Relaxed structures: Fm-3m Al(100) on Pm-3m CsPbCl3(100)

4 cells of Al(100) on 1 of CsPbCl3(100), with [01-1] along [010]; the film is strained by +0.0% and +0.0% in the plane and +0.1% along its normal. The learned potential PET-MAD placed the film on the substrate, for up to three pairs of terminations. DFT then relaxed up to 6 Å on each side of the interface, with the rest of the substrate held and the rest of the film rigid, and the same atoms of each slab alone.

The interface (Al24Cl12Cs4Pb4), relaxed in r2SCAN+rVV10:
44
Lattice="5.6251 0 0 0 5.6251 0 0 0 46.08" pbc="T T F"
Cl 2.775 2.801 6.674
Cs 5.617 5.624 7.218
Pb 2.801 2.815 9.444
Cl 2.793 0.001 9.578
Cl 5.617 2.798 9.582
Cs 0 0 12.37
Cl 2.813 2.813 12.37
Cl 2.813 0 15.182
Cl 0 2.813 15.182
Pb 2.813 2.813 15.182
Cs 0 0 17.995
Cl 2.813 2.813 17.995
Cl 2.813 0 20.807
Cl 0 2.813 20.807
Pb 2.813 2.813 20.807
Cs 5.524 0.026 23.456
Cl 2.902 2.79 23.61
Cl 2.667 5.59 25.832
Pb 2.694 2.783 26.451
Cl 5.499 2.174 26.573
Al 5.493 1.852 29.101
Al 2.68 1.803 29.435
Al 2.677 4.63 29.361
Al 5.489 4.691 29.358
Al 1.256 3.22 31.336
Al 4.099 3.22 31.337
Al 1.256 0.419 31.36
Al 4.099 0.418 31.361
Al 2.676 1.827 33.411
Al 5.489 1.819 33.405
Al 2.677 4.632 33.393
Al 5.49 4.628 33.426
Al 1.27 0.414 35.456
Al 4.083 0.414 35.456
Al 1.27 3.226 35.456
Al 4.083 3.226 35.456
Al 2.675 1.819 37.47
Al 5.487 1.819 37.47
Al 2.675 4.631 37.47
Al 5.487 4.631 37.47
Al 1.268 0.411 39.499
Al 4.081 0.411 39.499
Al 1.268 3.223 39.499
Al 4.081 3.223 39.499

The strained slab of Fm-3m Al(100) alone (Al24), relaxed in r2SCAN+rVV10:
24
Lattice="5.6251 0 0 0 5.6251 0 0 0 24" pbc="T T F"
Al 2.674 1.802 6.856
Al 5.487 1.802 6.856
Al 2.674 4.615 6.855
Al 5.487 4.615 6.856
Al 1.268 0.396 8.883
Al 4.08 0.396 8.883
Al 1.268 3.209 8.883
Al 4.08 3.209 8.883
Al 2.674 1.802 10.948
Al 5.487 1.802 10.948
Al 2.674 4.615 10.948
Al 5.487 4.615 10.948
Al 1.268 0.396 13.011
Al 4.081 0.396 13.011
Al 1.268 3.209 13.011
Al 4.081 3.209 13.011
Al 2.672 1.801 15.025
Al 5.485 1.801 15.025
Al 2.672 4.614 15.025
Al 5.485 4.614 15.025
Al 1.266 0.393 17.054
Al 4.079 0.393 17.054
Al 1.266 3.206 17.054
Al 4.079 3.206 17.054

The interface (Al24Cl12Cs4Pb4), relaxed in r2SCAN+rVV10:
44
Lattice="5.6251 0 0 0 5.6251 0 0 0 46.08" pbc="T T F"
Pb 2.801 2.806 6.728
Cl 5.622 2.8 7.122
Cl 2.805 5.62 7.122
Cl 2.81 2.803 9.403
Cs 5.623 5.618 9.45
Cl 2.813 0 12.274
Cl 0 2.813 12.274
Pb 2.813 2.813 12.274
Cs 0 0 15.087
Cl 2.813 2.813 15.087
Cl 2.813 0 17.899
Cl 0 2.813 17.899
Pb 2.813 2.813 17.899
Cs 0 0 20.712
Cl 2.813 2.813 20.712
Cl 2.804 5.612 23.346
Cl 5.619 2.814 23.365
Pb 2.804 2.788 23.533
Cs 0 0.034 25.709
Cl 2.768 2.557 26.354
Al 2.745 2.399 29.087
Al 5.558 2.374 29.309
Al 2.741 5.218 29.303
Al 5.553 5.184 29.375
Al 1.349 0.988 31.306
Al 4.134 0.988 31.305
Al 1.351 3.773 31.298
Al 4.133 3.773 31.297
Al 2.741 2.379 33.368
Al 5.554 2.382 33.372
Al 2.742 5.191 33.372
Al 5.554 5.192 33.351
Al 1.335 0.974 35.414
Al 4.148 0.974 35.414
Al 1.335 3.786 35.414
Al 4.148 3.786 35.414
Al 2.739 2.378 37.428
Al 5.552 2.378 37.428
Al 2.739 5.191 37.428
Al 5.552 5.191 37.428
Al 1.333 0.97 39.457
Al 4.146 0.97 39.457
Al 1.333 3.783 39.457
Al 4.146 3.783 39.457
